Relaxed structures: LiSr2AgO4

A uniaxial stress strained LiSr2AgO4 along [001]. Positive strain is tensile. The atoms and the rest of the lattice relaxed, so that the only stress is the imposed one.

LiSr2AgO4 (P4/mmm), relaxed in HSE06 (our DFT code):
{"group": "P4/mmm", "cell": {"a": 5.7, "c": 3.4}, "sites": [["Ag", "1c", 0.5, 0.5, 0], ["Li", "1a", 0, 0, 0], ["O", "4j", 0.2531, 0.2531, 0], ["Sr", "2e", 0, 0.5, 0.5]]}

LiSr2AgO4 (P4/mmm), relaxed in rVV10 (our DFT code):
{"group": "P4/mmm", "cell": {"a": 5.77, "c": 3.42}, "sites": [["Ag", "1c", 0.5, 0.5, 0], ["Li", "1a", 0, 0, 0], ["O", "4j", 0.2493, 0.2493, 0], ["Sr", "2e", 0, 0.5, 0.5]]}

LiSr2AgO4 (P4/mmm), relaxed in r2SCAN+rVV10 (our DFT code):
{"group": "P4/mmm", "cell": {"a": 5.692, "c": 3.374}, "sites": [["Ag", "1c", 0.5, 0.5, 0], ["Li", "1a", 0, 0, 0], ["O", "4j", 0.251, 0.251, 0], ["Sr", "2e", 0, 0.5, 0.5]]}

LiSr2AgO4 (P4/mmm), relaxed in HSEsol (our DFT code):
{"group": "P4/mmm", "cell": {"a": 5.645, "c": 3.356}, "sites": [["Ag", "1c", 0.5, 0.5, 0], ["Li", "1a", 0, 0, 0], ["O", "4j", 0.253, 0.253, 0], ["Sr", "2e", 0, 0.5, 0.5]]}

LiSr2AgO4 (P4/mmm), relaxed in AM05 (SIESTA):
{"group": "P4/mmm", "cell": {"a": 5.727, "c": 3.396}, "sites": [["Ag", "1c", 0.5, 0.5, 0], ["Li", "1a", 0, 0, 0], ["O", "4j", 0.2508, 0.2508, 0], ["Sr", "2e", 0, 0.5, 0.5]]}

LiSr2AgO4 (P4/mmm), -3% uniaxial strain along [001], relaxed in HSE06 (our DFT code):
{"group": "P4/mmm", "cell": {"a": 5.72, "c": 3.298}, "sites": [["Ag", "1c", 0.5, 0.5, 0], ["Li", "1a", 0, 0, 0], ["O", "4j", 0.2534, 0.2534, 0], ["Sr", "2e", 0, 0.5, 0.5]]}

LiSr2AgO4 (P4/mmm), -3% uniaxial strain along [001], relaxed in PBEsol (VASP):
{"group": "P4/mmm", "cell": {"a": 5.703, "c": 3.28}, "sites": [["Ag", "1c", 0.5, 0.5, 0], ["Li", "1a", 0, 0, 0], ["O", "4j", 0.2517, 0.2517, 0], ["Sr", "2e", 0, 0.5, 0.5]]}

LiSr2AgO4 (P4/mmm), -3% uniaxial strain along [001], relaxed in r2SCAN (our DFT code):
{"group": "P4/mmm", "cell": {"a": 5.732, "c": 3.293}, "sites": [["Ag", "1c", 0.5, 0.5, 0], ["Li", "1a", 0, 0, 0], ["O", "4j", 0.2518, 0.2518, 0], ["Sr", "2e", 0, 0.5, 0.5]]}

LiSr2AgO4 (P4/mmm), -3% uniaxial strain along [001], relaxed in rVV10 (our DFT code):
{"group": "P4/mmm", "cell": {"a": 5.791, "c": 3.317}, "sites": [["Ag", "1c", 0.5, 0.5, 0], ["Li", "1a", 0, 0, 0], ["O", "4j", 0.2497, 0.2497, 0], ["Sr", "2e", 0, 0.5, 0.5]]}

LiSr2AgO4 (P4/mmm), -3% uniaxial strain along [001], relaxed in r2SCAN+rVV10 (our DFT code):
{"group": "P4/mmm", "cell": {"a": 5.714, "c": 3.273}, "sites": [["Ag", "1c", 0.5, 0.5, 0], ["Li", "1a", 0, 0, 0], ["O", "4j", 0.2514, 0.2514, 0], ["Sr", "2e", 0, 0.5, 0.5]]}

LiSr2AgO4 (P4/mmm), -3% uniaxial strain along [001], relaxed in HSEsol (our DFT code):
{"group": "P4/mmm", "cell": {"a": 5.666, "c": 3.256}, "sites": [["Ag", "1c", 0.5, 0.5, 0], ["Li", "1a", 0, 0, 0], ["O", "4j", 0.2534, 0.2534, 0], ["Sr", "2e", 0, 0.5, 0.5]]}

LiSr2AgO4 (P4/mmm), -3% uniaxial strain along [001], relaxed in AM05 (SIESTA):
{"group": "P4/mmm", "cell": {"a": 5.746, "c": 3.294}, "sites": [["Ag", "1c", 0.5, 0.5, 0], ["Li", "1a", 0, 0, 0], ["O", "4j", 0.2511, 0.2511, 0], ["Sr", "2e", 0, 0.5, 0.5]]}

LiSr2AgO4 (P4/mmm), -1.5% uniaxial strain along [001], relaxed in HSE06 (our DFT code):
{"group": "P4/mmm", "cell": {"a": 5.71, "c": 3.349}, "sites": [["Ag", "1c", 0.5, 0.5, 0], ["Li", "1a", 0, 0, 0], ["O", "4j", 0.2532, 0.2532, 0], ["Sr", "2e", 0, 0.5, 0.5]]}

LiSr2AgO4 (P4/mmm), -1.5% uniaxial strain along [001], relaxed in PBEsol (VASP):
{"group": "P4/mmm", "cell": {"a": 5.692, "c": 3.331}, "sites": [["Ag", "1c", 0.5, 0.5, 0], ["Li", "1a", 0, 0, 0], ["O", "4j", 0.2515, 0.2515, 0], ["Sr", "2e", 0, 0.5, 0.5]]}

LiSr2AgO4 (P4/mmm), -1.5% uniaxial strain along [001], relaxed in r2SCAN (our DFT code):
{"group": "P4/mmm", "cell": {"a": 5.721, "c": 3.344}, "sites": [["Ag", "1c", 0.5, 0.5, 0], ["Li", "1a", 0, 0, 0], ["O", "4j", 0.2516, 0.2516, 0], ["Sr", "2e", 0, 0.5, 0.5]]}

LiSr2AgO4 (P4/mmm), -1.5% uniaxial strain along [001], relaxed in rVV10 (our DFT code):
{"group": "P4/mmm", "cell": {"a": 5.78, "c": 3.369}, "sites": [["Ag", "1c", 0.5, 0.5, 0], ["Li", "1a", 0, 0, 0], ["O", "4j", 0.2495, 0.2495, 0], ["Sr", "2e", 0, 0.5, 0.5]]}

LiSr2AgO4 (P4/mmm), -1.5% uniaxial strain along [001], relaxed in r2SCAN+rVV10 (our DFT code):
{"group": "P4/mmm", "cell": {"a": 5.702, "c": 3.323}, "sites": [["Ag", "1c", 0.5, 0.5, 0], ["Li", "1a", 0, 0, 0], ["O", "4j", 0.2512, 0.2512, 0], ["Sr", "2e", 0, 0.5, 0.5]]}

LiSr2AgO4 (P4/mmm), -1.5% uniaxial strain along [001], relaxed in HSEsol (our DFT code):
{"group": "P4/mmm", "cell": {"a": 5.655, "c": 3.306}, "sites": [["Ag", "1c", 0.5, 0.5, 0], ["Li", "1a", 0, 0, 0], ["O", "4j", 0.2532, 0.2532, 0], ["Sr", "2e", 0, 0.5, 0.5]]}

LiSr2AgO4 (P4/mmm), -1.5% uniaxial strain along [001], relaxed in AM05 (SIESTA):
{"group": "P4/mmm", "cell": {"a": 5.736, "c": 3.345}, "sites": [["Ag", "1c", 0.5, 0.5, 0], ["Li", "1a", 0, 0, 0], ["O", "4j", 0.2509, 0.2509, 0], ["Sr", "2e", 0, 0.5, 0.5]]}

LiSr2AgO4 (P4/mmm), +1.5% uniaxial strain along [001], relaxed in HSE06 (our DFT code):
{"group": "P4/mmm", "cell": {"a": 5.692, "c": 3.451}, "sites": [["Ag", "1c", 0.5, 0.5, 0], ["Li", "1a", 0, 0, 0], ["O", "4j", 0.2529, 0.2529, 0], ["Sr", "2e", 0, 0.5, 0.5]]}

LiSr2AgO4 (P4/mmm), +1.5% uniaxial strain along [001], relaxed in PBEsol (VASP):
{"group": "P4/mmm", "cell": {"a": 5.672, "c": 3.432}, "sites": [["Ag", "1c", 0.5, 0.5, 0], ["Li", "1a", 0, 0, 0], ["O", "4j", 0.2511, 0.2511, 0], ["Sr", "2e", 0, 0.5, 0.5]]}

LiSr2AgO4 (P4/mmm), +1.5% uniaxial strain along [001], relaxed in r2SCAN (our DFT code):
{"group": "P4/mmm", "cell": {"a": 5.702, "c": 3.446}, "sites": [["Ag", "1c", 0.5, 0.5, 0], ["Li", "1a", 0, 0, 0], ["O", "4j", 0.2513, 0.2513, 0], ["Sr", "2e", 0, 0.5, 0.5]]}

LiSr2AgO4 (P4/mmm), +1.5% uniaxial strain along [001], relaxed in rVV10 (our DFT code):
{"group": "P4/mmm", "cell": {"a": 5.76, "c": 3.471}, "sites": [["Ag", "1c", 0.5, 0.5, 0], ["Li", "1a", 0, 0, 0], ["O", "4j", 0.2492, 0.2492, 0], ["Sr", "2e", 0, 0.5, 0.5]]}

LiSr2AgO4 (P4/mmm), +1.5% uniaxial strain along [001], relaxed in r2SCAN+rVV10 (our DFT code):
{"group": "P4/mmm", "cell": {"a": 5.682, "c": 3.424}, "sites": [["Ag", "1c", 0.5, 0.5, 0], ["Li", "1a", 0, 0, 0], ["O", "4j", 0.2509, 0.2509, 0], ["Sr", "2e", 0, 0.5, 0.5]]}

LiSr2AgO4 (P4/mmm), +1.5% uniaxial strain along [001], relaxed in HSEsol (our DFT code):
{"group": "P4/mmm", "cell": {"a": 5.636, "c": 3.407}, "sites": [["Ag", "1c", 0.5, 0.5, 0], ["Li", "1a", 0, 0, 0], ["O", "4j", 0.2528, 0.2528, 0], ["Sr", "2e", 0, 0.5, 0.5]]}

LiSr2AgO4 (P4/mmm), +1.5% uniaxial strain along [001], relaxed in AM05 (SIESTA):
{"group": "P4/mmm", "cell": {"a": 5.718, "c": 3.446}, "sites": [["Ag", "1c", 0.5, 0.5, 0], ["Li", "1a", 0, 0, 0], ["O", "4j", 0.2506, 0.2506, 0], ["Sr", "2e", 0, 0.5, 0.5]]}

LiSr2AgO4 (P4/mmm), +3% uniaxial strain along [001], relaxed in HSE06 (our DFT code):
{"group": "P4/mmm", "cell": {"a": 5.684, "c": 3.502}, "sites": [["Ag", "1c", 0.5, 0.5, 0], ["Li", "1a", 0, 0, 0], ["O", "4j", 0.2527, 0.2527, 0], ["Sr", "2e", 0, 0.5, 0.5]]}

LiSr2AgO4 (P4/mmm), +3% uniaxial strain along [001], relaxed in PBEsol (VASP):
{"group": "P4/mmm", "cell": {"a": 5.664, "c": 3.483}, "sites": [["Ag", "1c", 0.5, 0.5, 0], ["Li", "1a", 0, 0, 0], ["O", "4j", 0.251, 0.251, 0], ["Sr", "2e", 0, 0.5, 0.5]]}

LiSr2AgO4 (P4/mmm), +3% uniaxial strain along [001], relaxed in r2SCAN (our DFT code):
{"group": "P4/mmm", "cell": {"a": 5.693, "c": 3.497}, "sites": [["Ag", "1c", 0.5, 0.5, 0], ["Li", "1a", 0, 0, 0], ["O", "4j", 0.2511, 0.2511, 0], ["Sr", "2e", 0, 0.5, 0.5]]}

LiSr2AgO4 (P4/mmm), +3% uniaxial strain along [001], relaxed in rVV10 (our DFT code):
{"group": "P4/mmm", "cell": {"a": 5.751, "c": 3.523}, "sites": [["Ag", "1c", 0.5, 0.5, 0], ["Li", "1a", 0, 0, 0], ["O", "4j", 0.249, 0.249, 0], ["Sr", "2e", 0, 0.5, 0.5]]}

LiSr2AgO4 (P4/mmm), +3% uniaxial strain along [001], relaxed in r2SCAN+rVV10 (our DFT code):
{"group": "P4/mmm", "cell": {"a": 5.673, "c": 3.475}, "sites": [["Ag", "1c", 0.5, 0.5, 0], ["Li", "1a", 0, 0, 0], ["O", "4j", 0.2507, 0.2507, 0], ["Sr", "2e", 0, 0.5, 0.5]]}

LiSr2AgO4 (P4/mmm), +3% uniaxial strain along [001], relaxed in HSEsol (our DFT code):
{"group": "P4/mmm", "cell": {"a": 5.628, "c": 3.457}, "sites": [["Ag", "1c", 0.5, 0.5, 0], ["Li", "1a", 0, 0, 0], ["O", "4j", 0.2526, 0.2526, 0], ["Sr", "2e", 0, 0.5, 0.5]]}

LiSr2AgO4 (P4/mmm), +3% uniaxial strain along [001], relaxed in AM05 (SIESTA):
{"group": "P4/mmm", "cell": {"a": 5.71, "c": 3.497}, "sites": [["Ag", "1c", 0.5, 0.5, 0], ["Li", "1a", 0, 0, 0], ["O", "4j", 0.2504, 0.2504, 0], ["Sr", "2e", 0, 0.5, 0.5]]}

LiSr2AgO4 (P4/mmm), +3% uniaxial strain along [001], other dimensions held, relaxed in HSE06 (our DFT code):
{"group": "P4/mmm", "cell": {"a": 5.7, "c": 3.502}, "sites": [["Ag", "1c", 0.5, 0.5, 0], ["Li", "1a", 0, 0, 0], ["O", "4j", 0.2531, 0.2531, 0], ["Sr", "2e", 0, 0.5, 0.5]]}

LiSr2AgO4 (P4/mmm), +3% uniaxial strain along [001], other dimensions held, relaxed in PBEsol (VASP):
{"group": "P4/mmm", "cell": {"a": 5.682, "c": 3.483}, "sites": [["Ag", "1c", 0.5, 0.5, 0], ["Li", "1a", 0, 0, 0], ["O", "4j", 0.2514, 0.2514, 0], ["Sr", "2e", 0, 0.5, 0.5]]}

LiSr2AgO4 (P4/mmm), +3% uniaxial strain along [001], other dimensions held, relaxed in r2SCAN (our DFT code):
{"group": "P4/mmm", "cell": {"a": 5.711, "c": 3.497}, "sites": [["Ag", "1c", 0.5, 0.5, 0], ["Li", "1a", 0, 0, 0], ["O", "4j", 0.2515, 0.2515, 0], ["Sr", "2e", 0, 0.5, 0.5]]}

LiSr2AgO4 (P4/mmm), +3% uniaxial strain along [001], other dimensions held, relaxed in rVV10 (our DFT code):
{"group": "P4/mmm", "cell": {"a": 5.77, "c": 3.523}, "sites": [["Ag", "1c", 0.5, 0.5, 0], ["Li", "1a", 0, 0, 0], ["O", "4j", 0.2494, 0.2494, 0], ["Sr", "2e", 0, 0.5, 0.5]]}

LiSr2AgO4 (P4/mmm), +3% uniaxial strain along [001], other dimensions held, relaxed in r2SCAN+rVV10 (our DFT code):
{"group": "P4/mmm", "cell": {"a": 5.692, "c": 3.475}, "sites": [["Ag", "1c", 0.5, 0.5, 0], ["Li", "1a", 0, 0, 0], ["O", "4j", 0.2511, 0.2511, 0], ["Sr", "2e", 0, 0.5, 0.5]]}

LiSr2AgO4 (P4/mmm), +3% uniaxial strain along [001], other dimensions held, relaxed in HSEsol (our DFT code):
{"group": "P4/mmm", "cell": {"a": 5.646, "c": 3.457}, "sites": [["Ag", "1c", 0.5, 0.5, 0], ["Li", "1a", 0, 0, 0], ["O", "4j", 0.253, 0.253, 0], ["Sr", "2e", 0, 0.5, 0.5]]}

LiSr2AgO4 (P4/mmm), +3% uniaxial strain along [001], other dimensions held, relaxed in AM05 (SIESTA):
{"group": "P4/mmm", "cell": {"a": 5.727, "c": 3.497}, "sites": [["Ag", "1c", 0.5, 0.5, 0], ["Li", "1a", 0, 0, 0], ["O", "4j", 0.2508, 0.2508, 0], ["Sr", "2e", 0, 0.5, 0.5]]}
